Relaxed structures: SiCN2

Biaxial strain was applied to SiCN2 in the (001) plane. Positive strain is tensile. Indices refer to the conventional cell of the ordered crystal (Pmn21). The atoms and the rest of the lattice relaxed, so that the only stress is the imposed one.

SiCN2 (Pmn21), relaxed in optB88-vdW (CP2K):
{"group": "Pmn2_1", "cell": {"a": 2.659, "b": 4.448, "c": 6.132}, "sites": [["C", "2a", 0, 0.714, 0.8445], ["N", "2a", 0, 0.4628, 0.2984], ["N", "2a", 0, 0.9859, 0.7068], ["Si", "2a", 0, 0.796, 0.1503]]}

SiCN2 (Pmn21), +1% biaxial strain in the (001) plane, relaxed in r2SCAN (our DFT code):
{"group": "Pmn2_1", "cell": {"a": 2.66, "b": 4.472, "c": 6.084}, "sites": [["C", "2a", 0, 0.7208, 0.8423], ["N", "2a", 0, 0.452, 0.2912], ["N", "2a", 0, 0.9966, 0.7139], ["Si", "2a", 0, 0.79, 0.1526]]}

SiCN2 (Pmn21), +1% biaxial strain in the (001) plane, relaxed in PBEsol (our DFT code):
{"group": "Pmn2_1", "cell": {"a": 2.645, "b": 4.478, "c": 6.104}, "sites": [["C", "2a", 0, 0.7186, 0.8415], ["N", "2a", 0, 0.4532, 0.294], ["N", "2a", 0, 0.9918, 0.7131], ["Si", "2a", 0, 0.7903, 0.1514]]}

SiCN2 (Pmn21), +1% biaxial strain in the (001) plane, relaxed in optB88-vdW (CP2K):
{"group": "Pmn2_1", "cell": {"a": 2.686, "b": 4.495, "c": 6.078}, "sites": [["C", "2a", 0, 0.7189, 0.8434], ["N", "2a", 0, 0.4555, 0.2942], ["N", "2a", 0, 0.9933, 0.7099], ["Si", "2a", 0, 0.7921, 0.1525]]}

SiCN2 (Pmn21), +2% biaxial strain in the (001) plane, relaxed in r2SCAN (our DFT code):
{"group": "Pmn2_1", "cell": {"a": 2.686, "b": 4.516, "c": 6.032}, "sites": [["C", "2a", 0, 0.7281, 0.8409], ["N", "2a", 0, 0.008, 0.7197], ["N", "2a", 0, 0.4414, 0.2845], ["Si", "2a", 0, 0.7837, 0.1549]]}

SiCN2 (Pmn21), +2% biaxial strain in the (001) plane, relaxed in PBEsol (our DFT code):
{"group": "Pmn2_1", "cell": {"a": 2.671, "b": 4.523, "c": 6.054}, "sites": [["C", "2a", 0, 0.7249, 0.8402], ["N", "2a", 0, 0.0016, 0.718], ["N", "2a", 0, 0.4441, 0.2883], ["Si", "2a", 0, 0.7851, 0.1536]]}

SiCN2 (Pmn21), +2% biaxial strain in the (001) plane, relaxed in optB88-vdW (CP2K):
{"group": "Pmn2_1", "cell": {"a": 2.713, "b": 4.54, "c": 6.03}, "sites": [["C", "2a", 0, 0.7257, 0.842], ["N", "2a", 0, 0.004, 0.7152], ["N", "2a", 0, 0.4458, 0.2881], ["Si", "2a", 0, 0.7863, 0.1547]]}

SiCN2 (Pmn21), +3% biaxial strain in the (001) plane, relaxed in r2SCAN (our DFT code):
{"group": "Pmn2_1", "cell": {"a": 2.713, "b": 4.561, "c": 5.973}, "sites": [["C", "2a", 0, 0.7367, 0.8393], ["N", "2a", 0, 0.0213, 0.727], ["N", "2a", 0, 0.4289, 0.2764], ["Si", "2a", 0, 0.7761, 0.1574]]}

SiCN2 (Pmn21), +3% biaxial strain in the (001) plane, relaxed in PBEsol (our DFT code):
{"group": "Pmn2_1", "cell": {"a": 2.697, "b": 4.567, "c": 5.998}, "sites": [["C", "2a", 0, 0.7325, 0.8387], ["N", "2a", 0, 0.0134, 0.7244], ["N", "2a", 0, 0.4329, 0.281], ["Si", "2a", 0, 0.7785, 0.1559]]}

SiCN2 (Pmn21), +3% biaxial strain in the (001) plane, relaxed in optB88-vdW (CP2K):
{"group": "Pmn2_1", "cell": {"a": 2.739, "b": 4.585, "c": 5.969}, "sites": [["C", "2a", 0, 0.7365, 0.84], ["N", "2a", 0, 0.0216, 0.7255], ["N", "2a", 0, 0.4295, 0.2773], ["Si", "2a", 0, 0.7763, 0.1573]]}

SiCN2 (Pmn21), +3% biaxial strain in the (001) plane, other dimensions held, relaxed in r2SCAN (our DFT code):
{"group": "Pmn2_1", "cell": {"a": 2.713, "b": 4.561, "c": 6.129}, "sites": [["C", "2a", 0, 0.7341, 0.8402], ["N", "2a", 0, 0.0169, 0.7245], ["N", "2a", 0, 0.434, 0.2801], ["Si", "2a", 0, 0.7791, 0.1552]]}

SiCN2 (Pmn21), +3% biaxial strain in the (001) plane, other dimensions held, relaxed in PBEsol (our DFT code):
{"group": "Pmn2_1", "cell": {"a": 2.697, "b": 4.567, "c": 6.153}, "sites": [["C", "2a", 0, 0.7316, 0.8393], ["N", "2a", 0, 0.0117, 0.7235], ["N", "2a", 0, 0.4358, 0.2835], ["Si", "2a", 0, 0.7798, 0.1538]]}

SiCN2 (Pmn21), +3% biaxial strain in the (001) plane, other dimensions held, relaxed in optB88-vdW (CP2K):
{"group": "Pmn2_1", "cell": {"a": 2.739, "b": 4.585, "c": 6.132}, "sites": [["C", "2a", 0, 0.733, 0.8411], ["N", "2a", 0, 0.0154, 0.7218], ["N", "2a", 0, 0.4365, 0.2824], ["Si", "2a", 0, 0.7803, 0.1546]]}
